Relaxed structures from a DFT study of these cases:
- a 2-atom Cu cluster on α-cristobalite SiO2(101) with 4.9 NH2 per nm²
- a single Cu adatom on α-cristobalite SiO2(101) with 4.9 NH2 per nm²
- a 3-atom Cu cluster on α-cristobalite SiO2(101) with 4.9 NH2 per nm²
- a 4-atom Cu cluster on α-cristobalite SiO2(101) with 4.9 NH2 per nm²
- a 5-atom Cu cluster on α-cristobalite SiO2(101) with 4.9 NH2 per nm²
- a 6-atom Cu cluster on α-cristobalite SiO2(101) with 4.9 NH2 per nm²

They can include metastable forms and reference structures, such as a clean host or a free molecule. Learned potentials proposed many of the starting structures, and made any amorphous part.

A slab (Cu2H24N8O56Si32), relaxed in r2SCAN+rVV10 with the first 40 atoms held:
122
Lattice="12.8567 0 0 -2.0524 12.6918 0 0 0 27.6" pbc="T T F"
H 7.08 2.814 2
H 3.353 5.987 2
H -0.375 9.16 2
H 8.755 12.333 2
H 1.73 0.184 2.474
H 10.859 3.357 2.474
H 7.132 6.53 2.474
H 3.405 9.703 2.474
O 5.86 1.102 3.332
O 2.133 4.275 3.332
O 11.262 7.448 3.332
O 7.535 10.621 3.332
Si 6.589 2.542 3.355
Si 2.862 5.715 3.355
Si -0.866 8.888 3.355
Si 8.264 12.061 3.355
Si 2.254 0.294 3.843
O 9.267 0.518 3.774
Si 11.383 3.467 3.843
O 5.539 3.691 3.774
Si 7.656 6.64 3.843
O 1.812 6.864 3.774
Si 3.929 9.813 3.843
O 10.941 10.037 3.774
O 0 2.816 3.898
O 9.129 5.989 3.898
O 5.402 9.162 3.898
O 1.675 12.335 3.898
Si 5.232 0.017 4.345
O 2.383 1.84 4.29
Si 1.505 3.19 4.345
O 11.512 5.013 4.29
Si 10.634 6.363 4.345
O 7.785 8.186 4.29
Si 6.907 9.536 4.345
O 4.058 11.359 4.29
O 7.806 2.578 4.414
O 4.078 5.75 4.414
O 0.351 8.923 4.414
O 9.48 12.096 4.414
Si 9.105 1.721 4.85
Si 1.647 8.062 4.844
O 10.409 2.674 4.864
Si 5.376 4.893 4.852
O 6.681 5.846 4.865
O 2.95 9.018 4.866
Si 10.78 11.239 4.854
O -0.773 12.193 4.865
O 5.251 0.634 5.841
O 1.526 3.848 5.812
O 10.667 7.005 5.822
O 6.945 10.166 5.827
O 8.907 1.155 6.346
O 1.426 7.452 6.322
O 5.176 4.333 6.355
O 10.608 10.677 6.362
Si 4.661 0.423 7.326
O 0.149 2.213 7.329
Si 0.917 3.635 7.282
O 9.272 5.39 7.347
Si 10.062 6.799 7.299
O 5.526 8.545 7.326
Si 6.328 9.951 7.298
O 1.826 11.698 7.372
O -0.104 4.833 7.629
O 9.054 8.015 7.628
O 5.336 11.174 7.637
O 3.637 1.63 7.664
Si 2.018 7.638 7.813
Si 9.462 1.35 7.854
Si 5.749 4.518 7.858
O 3.485 6.986 7.93
Si -1.731 10.877 7.883
O 10.937 0.708 7.993
O 7.215 3.866 7.984
O -0.261 10.233 8.09
O 2.154 9.212 8.165
O 9.589 2.908 8.268
O 2.141 3.684 8.337
O 5.866 6.073 8.29
O -1.609 12.433 8.295
O 5.845 0.444 8.425
Si 12.454 1.121 8.392
Si 8.734 4.277 8.395
O 11.263 6.831 8.382
Si 4.987 7.431 8.371
O 7.508 9.962 8.402
Si 1.29 10.56 8.379
Si 3.43 2.804 8.76
Si -0.294 5.954 8.794
Si 8.831 9.115 8.804
Si 5.119 12.278 8.812
O 8.454 0.582 8.852
O 4.739 3.744 8.868
O 1.022 6.905 8.859
O 10.116 10.102 8.882
N -0.157 1.783 9.947
N 5.142 8.084 9.939
N 8.951 4.911 9.962
N 1.52 11.072 10.032
H -0.393 2.763 10.084
H 8.753 5.897 10.105
H 4.82 9.038 10.078
N 3.087 2.114 10.317
N -0.536 5.207 10.304
N 8.59 8.36 10.31
N 4.839 11.488 10.295
H 2.073 2.027 10.438
H 2.427 10.762 10.384
H 11.348 5.092 10.572
H 7.624 8.264 10.602
H 12.405 1.244 10.749
H 8.613 4.371 10.747
H 4.865 7.512 10.723
H 0.826 10.688 10.668
Cu 3.812 0.288 10.769
H 5.667 11.148 10.771
H 4.269 12.007 10.986
H 3.462 2.637 11.101
H 0.03 5.488 11.089
H 9.191 8.585 11.086
Cu 5.016 0.226 12.72

A slab (Cu2H24N8O56Si32), relaxed in PBEsol with the first 40 atoms held:
122
Lattice="12.8567 0 0 -2.0524 12.6918 0 0 0 27.6" pbc="T T F"
H 7.08 2.814 2
H 3.353 5.987 2
H -0.375 9.16 2
H 8.755 12.333 2
H 1.73 0.184 2.474
H 10.859 3.357 2.474
H 7.132 6.53 2.474
H 3.405 9.703 2.474
O 5.86 1.102 3.332
O 2.133 4.275 3.332
O 11.262 7.448 3.332
O 7.535 10.621 3.332
Si 6.589 2.542 3.355
Si 2.862 5.715 3.355
Si -0.866 8.888 3.355
Si 8.264 12.061 3.355
Si 2.254 0.294 3.843
O 9.267 0.518 3.774
Si 11.383 3.467 3.843
O 5.539 3.691 3.774
Si 7.656 6.64 3.843
O 1.812 6.864 3.774
Si 3.929 9.813 3.843
O 10.941 10.037 3.774
O 0 2.816 3.898
O 9.129 5.989 3.898
O 5.402 9.162 3.898
O 1.675 12.335 3.898
Si 5.232 0.017 4.345
O 2.383 1.84 4.29
Si 1.505 3.19 4.345
O 11.512 5.013 4.29
Si 10.634 6.363 4.345
O 7.785 8.186 4.29
Si 6.907 9.536 4.345
O 4.058 11.359 4.29
O 7.806 2.578 4.414
O 4.078 5.75 4.414
O 0.351 8.923 4.414
O 9.48 12.096 4.414
Si 9.107 1.72 4.862
O 10.416 2.675 4.883
Si 5.381 4.891 4.87
O 6.687 5.849 4.882
Si 1.649 8.066 4.855
O 2.96 9.019 4.883
Si 10.781 11.237 4.858
O -0.767 12.194 4.882
O 1.482 3.823 5.847
O 10.679 7.01 5.821
O 5.273 0.616 5.852
O 6.96 10.139 5.858
O 1.415 7.483 6.347
O 8.903 1.161 6.371
O 5.21 4.323 6.386
O 10.565 10.663 6.356
Si 4.707 0.343 7.344
O 9.389 5.274 7.338
Si 10.112 6.727 7.302
O 5.657 8.41 7.347
O 0.224 2.084 7.369
Si 0.961 3.53 7.355
Si 6.412 9.843 7.355
O 1.939 11.582 7.392
O 3.647 1.51 7.707
O 9.052 7.887 7.678
O 3.554 6.929 7.817
Si 2.078 7.584 7.824
O 5.36 11.009 7.768
Si 9.502 1.287 7.877
Si 5.791 4.439 7.904
O -0.113 4.637 7.868
O -0.191 10.141 7.885
Si -1.679 10.777 7.856
O 10.975 0.617 7.957
O 7.283 3.817 8.015
O 11.353 6.809 8.339
O 2.216 9.13 8.317
O 5.923 0.417 8.422
Si 12.494 0.993 8.416
O 9.642 2.825 8.388
O 2.213 3.58 8.38
Si 8.807 4.225 8.435
O 5.889 5.974 8.428
Si 5.02 7.347 8.397
Si 1.305 10.472 8.404
O -1.54 12.32 8.353
O 7.583 9.868 8.482
Si 3.482 2.671 8.841
O 1.164 6.721 8.845
Si 5.154 12.206 8.844
O 8.517 0.481 8.887
O 4.823 3.593 8.904
Si -0.248 5.933 8.858
Si 8.912 9.001 8.865
O 10.207 9.981 8.87
N -0.186 1.599 10.019
N 9.047 4.928 9.984
N 5.037 8.03 9.969
H 8.851 5.938 10.08
H 4.513 8.905 10.061
N 1.342 11.028 10.068
H 12.15 2.456 10.215
H 0.991 11.99 10.196
N 3.173 1.973 10.372
N 8.78 8.251 10.391
H 2.314 11.02 10.419
N 4.797 11.505 10.376
N -0.667 5.549 10.508
H 2.172 1.897 10.59
H 11.209 5.211 10.566
H 4.755 7.406 10.726
H 5.518 10.88 10.744
H 12.478 0.919 10.756
H 8.661 4.432 10.787
H 7.886 8.294 10.878
H -0.04 4.925 11.024
H 9.584 8.365 11.02
Cu 0.302 9.561 10.968
H 4.534 12.163 11.111
H 3.699 2.305 11.177
Cu -0.476 7.469 11.192

A slab (Cu2H24N8O56Si32), relaxed in rev-vdW-DF2 with the first 40 atoms held:
122
Lattice="12.8567 0 0 -2.0524 12.6918 0 0 0 27.6" pbc="T T F"
H 7.08 2.814 2
H 3.353 5.987 2
H -0.375 9.16 2
H 8.755 12.333 2
H 1.73 0.184 2.474
H 10.859 3.357 2.474
H 7.132 6.53 2.474
H 3.405 9.703 2.474
O 5.86 1.102 3.332
O 2.133 4.275 3.332
O 11.262 7.448 3.332
O 7.535 10.621 3.332
Si 6.589 2.542 3.355
Si 2.862 5.715 3.355
Si -0.866 8.888 3.355
Si 8.264 12.061 3.355
Si 2.254 0.294 3.843
O 9.267 0.518 3.774
Si 11.383 3.467 3.843
O 5.539 3.691 3.774
Si 7.656 6.64 3.843
O 1.812 6.864 3.774
Si 3.929 9.813 3.843
O 10.941 10.037 3.774
O 0 2.816 3.898
O 9.129 5.989 3.898
O 5.402 9.162 3.898
O 1.675 12.335 3.898
Si 5.232 0.017 4.345
O 2.383 1.84 4.29
Si 1.505 3.19 4.345
O 11.512 5.013 4.29
Si 10.634 6.363 4.345
O 7.785 8.186 4.29
Si 6.907 9.536 4.345
O 4.058 11.359 4.29
O 7.806 2.578 4.414
O 4.078 5.75 4.414
O 0.351 8.923 4.414
O 9.48 12.096 4.414
Si 9.105 1.717 4.866
O 10.417 2.674 4.893
Si 5.379 4.888 4.873
O 6.689 5.848 4.892
Si 1.649 8.063 4.859
O 2.962 9.02 4.892
Si 10.78 11.235 4.867
O -0.766 12.194 4.892
O 5.278 0.638 5.848
O 1.492 3.829 5.849
O 10.676 7.011 5.828
O 6.953 10.155 5.854
O 1.416 7.462 6.347
O 8.886 1.132 6.365
O 5.189 4.298 6.379
O 10.565 10.646 6.363
Si 4.696 0.35 7.334
O 9.375 5.267 7.333
Si 10.098 6.726 7.31
O 5.653 8.406 7.336
Si 6.394 9.852 7.348
O 1.938 11.577 7.347
O 0.22 2.071 7.351
Si 0.95 3.525 7.351
O 3.621 1.506 7.708
O 9.029 7.882 7.691
O -0.136 4.634 7.848
O 3.564 6.899 7.828
Si 2.087 7.564 7.824
O 5.324 11.007 7.762
O 10.979 0.569 7.923
Si 9.507 1.254 7.865
Si 5.8 4.408 7.887
O -0.18 10.111 7.896
Si -1.67 10.757 7.864
O 7.286 3.757 7.969
O 2.242 9.12 8.299
O 5.904 0.421 8.429
Si 12.492 0.972 8.4
O 9.67 2.801 8.356
O 2.19 3.576 8.402
Si 8.804 4.186 8.411
O 5.932 5.954 8.39
O 11.327 6.798 8.37
Si 5.043 7.319 8.384
Si 1.328 10.465 8.378
O -1.521 12.306 8.355
O 7.573 9.895 8.47
Si 3.471 2.672 8.849
O 1.148 6.722 8.842
Si 5.138 12.205 8.848
O 8.515 0.468 8.888
O 4.821 3.589 8.903
Si -0.259 5.918 8.861
Si 8.89 9.012 8.872
O 10.212 9.962 8.881
N -0.227 1.6 10
N 9.002 4.863 9.978
N 5.084 7.977 9.973
N 1.385 11.035 10.037
H 8.778 5.859 10.102
H 4.489 8.794 10.126
H 12.116 2.464 10.181
H 1.011 11.985 10.174
N 3.198 1.974 10.39
N 8.706 8.285 10.405
H 2.358 11.046 10.383
N 4.786 11.503 10.384
N -0.617 5.514 10.522
H 11.276 5.163 10.635
H 2.214 1.881 10.653
H 4.928 7.315 10.733
H 5.495 10.858 10.74
H 12.44 0.936 10.752
H 8.646 4.331 10.771
H 7.787 8.306 10.843
H 0.044 4.903 11.009
H 9.472 8.385 11.075
Cu 0.377 9.566 11.066
H 4.548 12.16 11.128
H 3.76 2.287 11.178
Cu -0.411 7.462 11.308

A slab (Cu2H24N8O56Si32), relaxed in PBEsol with the first 40 atoms held:
122
Lattice="12.8567 0 0 -2.0524 12.6918 0 0 0 27.6" pbc="T T F"
H 7.08 2.814 2
H 3.353 5.987 2
H -0.375 9.16 2
H 8.755 12.333 2
H 1.73 0.184 2.474
H 10.859 3.357 2.474
H 7.132 6.53 2.474
H 3.405 9.703 2.474
O 5.86 1.102 3.332
O 2.133 4.275 3.332
O 11.262 7.448 3.332
O 7.535 10.621 3.332
Si 6.589 2.542 3.355
Si 2.862 5.715 3.355
Si -0.866 8.888 3.355
Si 8.264 12.061 3.355
Si 2.254 0.294 3.843
O 9.267 0.518 3.774
Si 11.383 3.467 3.843
O 5.539 3.691 3.774
Si 7.656 6.64 3.843
O 1.812 6.864 3.774
Si 3.929 9.813 3.843
O 10.941 10.037 3.774
O 0 2.816 3.898
O 9.129 5.989 3.898
O 5.402 9.162 3.898
O 1.675 12.335 3.898
Si 5.232 0.017 4.345
O 2.383 1.84 4.29
Si 1.505 3.19 4.345
O 11.512 5.013 4.29
Si 10.634 6.363 4.345
O 7.785 8.186 4.29
Si 6.907 9.536 4.345
O 4.058 11.359 4.29
O 7.806 2.578 4.414
O 4.078 5.75 4.414
O 0.351 8.923 4.414
O 9.48 12.096 4.414
Si 9.105 1.718 4.866
O 10.417 2.67 4.883
Si 5.382 4.896 4.858
O 6.689 5.851 4.881
Si 1.651 8.062 4.866
O 2.958 9.021 4.881
Si 10.781 11.236 4.868
O -0.769 12.195 4.881
O 1.563 3.804 5.845
O 10.671 7 5.831
O 6.946 10.177 5.83
O 5.229 0.626 5.852
O 8.877 1.179 6.382
O 5.191 4.344 6.37
O 1.45 7.481 6.37
O 10.581 10.678 6.379
Si 4.648 0.405 7.346
Si 0.933 3.609 7.318
Si 10.061 6.78 7.31
O 5.493 8.568 7.33
Si 6.321 9.963 7.304
O 0.158 2.185 7.378
O 9.285 5.353 7.352
O 1.788 11.699 7.435
O -0.095 4.822 7.608
O 9.028 7.984 7.631
O 5.319 11.196 7.623
O 3.638 1.629 7.713
Si 9.429 1.348 7.902
Si 5.751 4.568 7.88
Si 2.006 7.653 7.89
Si -1.736 10.848 7.908
O 10.904 0.687 8.016
O 3.48 6.997 8.042
O 7.205 3.885 8.066
O -0.263 10.203 8.061
O 5.889 6.123 8.312
O 2.135 9.211 8.315
O -1.627 12.415 8.335
O 5.85 0.47 8.432
Si 12.422 1.093 8.42
O 9.565 2.896 8.372
O 2.111 3.656 8.445
O 11.26 6.817 8.402
Si 4.992 7.479 8.427
O 7.504 9.966 8.41
Si 8.735 4.295 8.457
Si 1.263 10.574 8.496
Si 3.448 2.808 8.803
Si -0.305 5.913 8.806
Si 8.815 9.086 8.818
Si 5.102 12.268 8.832
O 8.453 0.555 8.935
O 4.71 3.823 8.884
O 1.011 6.867 8.915
O 10.109 10.065 8.909
N 12.554 1.779 10.019
N 8.999 4.98 10.005
N 5.227 8.156 9.982
H -0.415 2.812 10.058
H 8.823 5.992 10.114
H 5.044 9.165 10.094
N 1.524 11.092 10.108
N -0.602 5.08 10.277
N 8.547 8.291 10.313
N 4.807 11.467 10.314
N 3.25 2.087 10.386
H 11.244 5.018 10.478
H 7.544 8.209 10.532
H 0.843 11.767 10.532
H 3.948 1.354 10.567
H 3.806 11.416 10.552
H 11.934 1.357 10.717
Cu 1.485 1.204 10.778
H 8.636 4.476 10.813
H 4.868 7.644 10.787
H 1.561 10.309 10.767
H -0.09 5.376 11.106
H 9.068 8.632 11.119
H 5.374 11.705 11.125
H 3.33 2.763 11.155
Cu -0.646 12.276 12.372

A slab (Cu2H24N8O56Si32), relaxed in rev-vdW-DF2 with the first 40 atoms held:
122
Lattice="12.8567 0 0 -2.0524 12.6918 0 0 0 27.6" pbc="T T F"
H 7.08 2.814 2
H 3.353 5.987 2
H -0.375 9.16 2
H 8.755 12.333 2
H 1.73 0.184 2.474
H 10.859 3.357 2.474
H 7.132 6.53 2.474
H 3.405 9.703 2.474
O 5.86 1.102 3.332
O 2.133 4.275 3.332
O 11.262 7.448 3.332
O 7.535 10.621 3.332
Si 6.589 2.542 3.355
Si 2.862 5.715 3.355
Si -0.866 8.888 3.355
Si 8.264 12.061 3.355
Si 2.254 0.294 3.843
O 9.267 0.518 3.774
Si 11.383 3.467 3.843
O 5.539 3.691 3.774
Si 7.656 6.64 3.843
O 1.812 6.864 3.774
Si 3.929 9.813 3.843
O 10.941 10.037 3.774
O 0 2.816 3.898
O 9.129 5.989 3.898
O 5.402 9.162 3.898
O 1.675 12.335 3.898
Si 5.232 0.017 4.345
O 2.383 1.84 4.29
Si 1.505 3.19 4.345
O 11.512 5.013 4.29
Si 10.634 6.363 4.345
O 7.785 8.186 4.29
Si 6.907 9.536 4.345
O 4.058 11.359 4.29
O 7.806 2.578 4.414
O 4.078 5.75 4.414
O 0.351 8.923 4.414
O 9.48 12.096 4.414
Si 9.103 1.716 4.869
O 10.418 2.67 4.894
Si 5.38 4.892 4.863
O 6.69 5.849 4.892
Si 1.649 8.06 4.87
O 2.96 9.02 4.892
Si 10.779 11.233 4.872
O -0.768 12.195 4.891
O 1.564 3.818 5.845
O 10.67 7.008 5.834
O 6.947 10.185 5.832
O 5.24 0.639 5.852
O 8.863 1.149 6.375
O 5.178 4.313 6.367
O 1.438 7.454 6.364
O 10.57 10.649 6.373
Si 4.658 0.394 7.345
Si 0.94 3.603 7.323
Si 10.068 6.775 7.318
O 5.532 8.536 7.33
Si 6.332 9.954 7.312
O 0.179 2.165 7.362
O 9.309 5.334 7.352
O 1.816 11.672 7.407
O -0.104 4.801 7.642
O 3.624 1.598 7.728
O 9.017 7.963 7.664
O 5.303 11.165 7.653
Si 9.456 1.306 7.882
Si 5.776 4.517 7.867
Si 2.038 7.617 7.87
Si -1.706 10.813 7.89
O 10.93 0.625 7.953
O 7.233 3.819 8.007
O 3.511 6.94 7.98
O -0.232 10.149 8.007
O 9.618 2.86 8.342
O 5.933 6.076 8.297
O 2.194 9.181 8.282
O -1.574 12.387 8.304
O 5.856 0.463 8.442
Si 12.441 1.05 8.383
Si 8.758 4.246 8.431
O 11.272 6.82 8.412
Si 5.018 7.425 8.403
O 7.519 9.973 8.421
O 2.123 3.647 8.453
Si 1.294 10.531 8.457
Si 3.454 2.789 8.816
Si -0.292 5.918 8.829
Si 8.829 9.088 8.841
O 8.481 0.531 8.932
O 4.742 3.779 8.889
O 1.043 6.854 8.916
O 10.143 10.049 8.911
Si 5.111 12.261 8.851
N 12.531 1.718 9.995
N 8.97 4.904 10
N 5.202 8.081 9.976
H -0.444 2.742 10.054
H 8.778 5.904 10.137
H 4.996 9.077 10.113
N 1.521 11.044 10.079
N -0.56 5.125 10.328
N 3.249 2.075 10.406
N 8.585 8.332 10.36
N 4.839 11.501 10.36
H 0.831 11.701 10.493
H 3.961 1.36 10.599
H 11.305 5.042 10.576
H 7.6 8.236 10.626
H 3.857 11.446 10.646
H 11.906 1.279 10.677
H 1.585 10.264 10.738
Cu 1.477 1.135 10.847
H 8.625 4.369 10.795
H 4.865 7.538 10.769
H -0.008 5.414 11.132
H 9.145 8.665 11.143
H 5.454 11.707 11.142
H 3.315 2.761 11.167
Cu -0.78 12.169 12.427

A slab (Cu3H24N8O56Si32, net moment 1 μB), relaxed in r2SCAN+rVV10 with the first 40 atoms held:
123
Lattice="12.8567 0 0 -2.0524 12.6918 0 0 0 27.6" pbc="T T F"
H 7.08 2.814 2
H 3.353 5.987 2
H -0.375 9.16 2
H 8.755 12.333 2
H 1.73 0.184 2.474
H 10.859 3.357 2.474
H 7.132 6.53 2.474
H 3.405 9.703 2.474
O 5.86 1.102 3.332
O 2.133 4.275 3.332
O 11.262 7.448 3.332
O 7.535 10.621 3.332
Si 6.589 2.542 3.355
Si 2.862 5.715 3.355
Si -0.866 8.888 3.355
Si 8.264 12.061 3.355
Si 2.254 0.294 3.843
O 9.267 0.518 3.774
Si 11.383 3.467 3.843
O 5.539 3.691 3.774
Si 7.656 6.64 3.843
O 1.812 6.864 3.774
Si 3.929 9.813 3.843
O 10.941 10.037 3.774
O 0 2.816 3.898
O 9.129 5.989 3.898
O 5.402 9.162 3.898
O 1.675 12.335 3.898
Si 5.232 0.017 4.345
O 2.383 1.84 4.29
Si 1.505 3.19 4.345
O 11.512 5.013 4.29
Si 10.634 6.363 4.345
O 7.785 8.186 4.29
Si 6.907 9.536 4.345
O 4.058 11.359 4.29
O 7.806 2.578 4.414
O 4.078 5.75 4.414
O 0.351 8.923 4.414
O 9.48 12.096 4.414
Si 1.646 8.063 4.849
Si 10.782 11.244 4.836
Si 9.106 1.721 4.852
O 10.409 2.675 4.866
Si 5.372 4.893 4.85
O 6.682 5.842 4.869
O 2.954 9.017 4.868
O -0.77 12.194 4.866
O 5.276 0.631 5.838
O 1.543 3.828 5.824
O 10.667 6.981 5.837
O 6.95 10.121 5.861
O 5.131 4.326 6.344
O 1.418 7.479 6.335
O 10.574 10.663 6.319
O 8.921 1.147 6.351
Si 4.692 0.36 7.314
O 0.184 2.144 7.304
Si 0.963 3.562 7.304
O 9.345 5.246 7.298
Si 10.112 6.67 7.317
O 5.608 8.411 7.333
Si 6.375 9.832 7.343
O 1.917 11.604 7.335
O 3.631 1.516 7.679
O -0.067 4.737 7.691
O 9.062 7.833 7.733
O 7.22 3.796 7.849
Si 5.735 4.427 7.838
Si 2.036 7.59 7.825
Si -1.682 10.843 7.805
O 5.351 11.01 7.754
Si 9.509 1.281 7.855
O 3.507 6.927 7.851
O -0.215 10.171 7.873
O 10.983 0.64 7.965
O 9.611 2.831 8.328
Si 8.714 4.178 8.343
O 2.183 9.148 8.267
Si 1.296 10.494 8.337
O -1.532 12.384 8.257
O 5.901 0.402 8.393
Si 12.505 1.056 8.378
O 2.181 3.566 8.366
O 5.862 5.959 8.364
O 11.298 6.714 8.403
Si 4.99 7.33 8.374
O 7.546 9.826 8.472
O 8.505 0.479 8.838
Si 3.456 2.672 8.813
Si 8.918 9.032 8.801
O 10.132 10.085 8.767
Si 5.141 12.217 8.815
O 4.792 3.596 8.855
Si -0.243 5.869 8.851
O 1.074 6.812 8.852
N -0.125 1.693 9.937
N 8.716 4.839 9.93
N 5.059 7.998 9.943
N 1.343 11.042 9.998
H -0.311 2.676 10.119
H 4.612 8.901 10.055
H 1.084 12.023 10.124
H 7.838 5.248 10.224
N 3.213 1.958 10.341
N -0.463 5.146 10.379
H 8.908 7.335 10.398
N 8.966 8.353 10.413
H 2.282 10.938 10.386
N 4.797 11.534 10.35
H 2.236 1.834 10.587
H 12.496 1.125 10.738
H 9.052 4.231 10.664
H 11.44 5.218 10.716
H 4.765 7.402 10.706
H 5.542 10.988 10.765
H 8.247 8.689 11.046
Cu 0.021 9.864 10.956
H 4.453 12.179 11.049
H 3.727 2.329 11.125
H 0.125 5.54 11.117
Cu 10.85 8.799 11.102
Cu -0.148 7.892 12.183

A slab (Cu3H24N8O56Si32, net moment 1 μB), relaxed in r2SCAN+rVV10 with the first 40 atoms held:
123
Lattice="12.8567 0 0 -2.0524 12.6918 0 0 0 27.6" pbc="T T F"
H 7.08 2.814 2
H 3.353 5.987 2
H -0.375 9.16 2
H 8.755 12.333 2
H 1.73 0.184 2.474
H 10.859 3.357 2.474
H 7.132 6.53 2.474
H 3.405 9.703 2.474
O 5.86 1.102 3.332
O 2.133 4.275 3.332
O 11.262 7.448 3.332
O 7.535 10.621 3.332
Si 6.589 2.542 3.355
Si 2.862 5.715 3.355
Si -0.866 8.888 3.355
Si 8.264 12.061 3.355
Si 2.254 0.294 3.843
O 9.267 0.518 3.774
Si 11.383 3.467 3.843
O 5.539 3.691 3.774
Si 7.656 6.64 3.843
O 1.812 6.864 3.774
Si 3.929 9.813 3.843
O 10.941 10.037 3.774
O 0 2.816 3.898
O 9.129 5.989 3.898
O 5.402 9.162 3.898
O 1.675 12.335 3.898
Si 5.232 0.017 4.345
O 2.383 1.84 4.29
Si 1.505 3.19 4.345
O 11.512 5.013 4.29
Si 10.634 6.363 4.345
O 7.785 8.186 4.29
Si 6.907 9.536 4.345
O 4.058 11.359 4.29
O 7.806 2.578 4.414
O 4.078 5.75 4.414
O 0.351 8.923 4.414
O 9.48 12.096 4.414
Si 9.103 1.72 4.848
Si 1.649 8.067 4.836
O 10.409 2.672 4.868
Si 5.378 4.892 4.856
O 6.681 5.847 4.866
O 2.953 9.021 4.867
Si 10.779 11.238 4.851
O -0.773 12.193 4.867
O 5.269 0.644 5.832
O 1.494 3.822 5.838
O 10.678 7.002 5.821
O 6.946 10.157 5.839
O 8.888 1.142 6.339
O 1.426 7.461 6.31
O 10.592 10.659 6.348
O 5.204 4.313 6.355
Si 4.715 0.356 7.317
O 0.241 2.059 7.319
Si 0.972 3.503 7.331
O 9.398 5.263 7.314
Si 10.116 6.712 7.299
O 5.678 8.406 7.315
Si 6.407 9.846 7.328
O 1.96 11.589 7.326
O 3.647 1.494 7.717
O 9.063 7.862 7.697
Si 9.503 1.259 7.829
O -0.107 4.603 7.837
O 3.576 6.925 7.771
Si 2.104 7.569 7.77
Si -1.667 10.77 7.848
O 5.349 10.99 7.763
O 10.977 0.602 7.871
O 7.29 3.801 7.94
Si 5.804 4.429 7.857
O -0.173 10.16 7.909
O 2.231 9.123 8.219
O 9.644 2.799 8.317
O 11.352 6.766 8.342
Si 1.351 10.471 8.327
O -1.56 12.31 8.343
O 5.939 0.415 8.374
Si 12.479 0.982 8.357
O 2.211 3.552 8.363
Si 8.808 4.189 8.375
O 5.912 5.965 8.355
Si 5.042 7.332 8.351
O 7.61 9.886 8.408
O 8.527 0.458 8.84
Si 3.497 2.678 8.825
O 4.833 3.595 8.848
Si -0.225 5.904 8.802
O 1.157 6.724 8.762
Si 8.907 9.012 8.84
O 10.231 9.946 8.844
Si 5.157 12.203 8.816
N -0.263 1.632 9.939
N 9.023 4.86 9.933
N 5.057 8.005 9.918
H 4.481 8.835 10.024
N 1.463 11.007 9.987
H 12.066 2.481 10.098
H 8.788 5.842 10.059
H 0.999 11.897 10.172
H 2.444 11.123 10.262
N 4.776 11.531 10.342
N 3.249 2.021 10.376
N 8.695 8.327 10.376
N -0.524 5.528 10.478
H 2.279 1.902 10.644
H 11.362 5.251 10.633
H 12.413 0.988 10.698
H 8.683 4.331 10.724
H 4.79 7.385 10.678
H 5.404 10.82 10.698
H 7.764 8.294 10.767
H 0.098 4.848 10.903
H 3.783 2.397 11.144
H 9.409 8.458 11.078
Cu 0.817 9.44 11.06
H 4.563 12.176 11.091
Cu 0.021 7.318 11.299
Cu 2.092 7.873 12.217
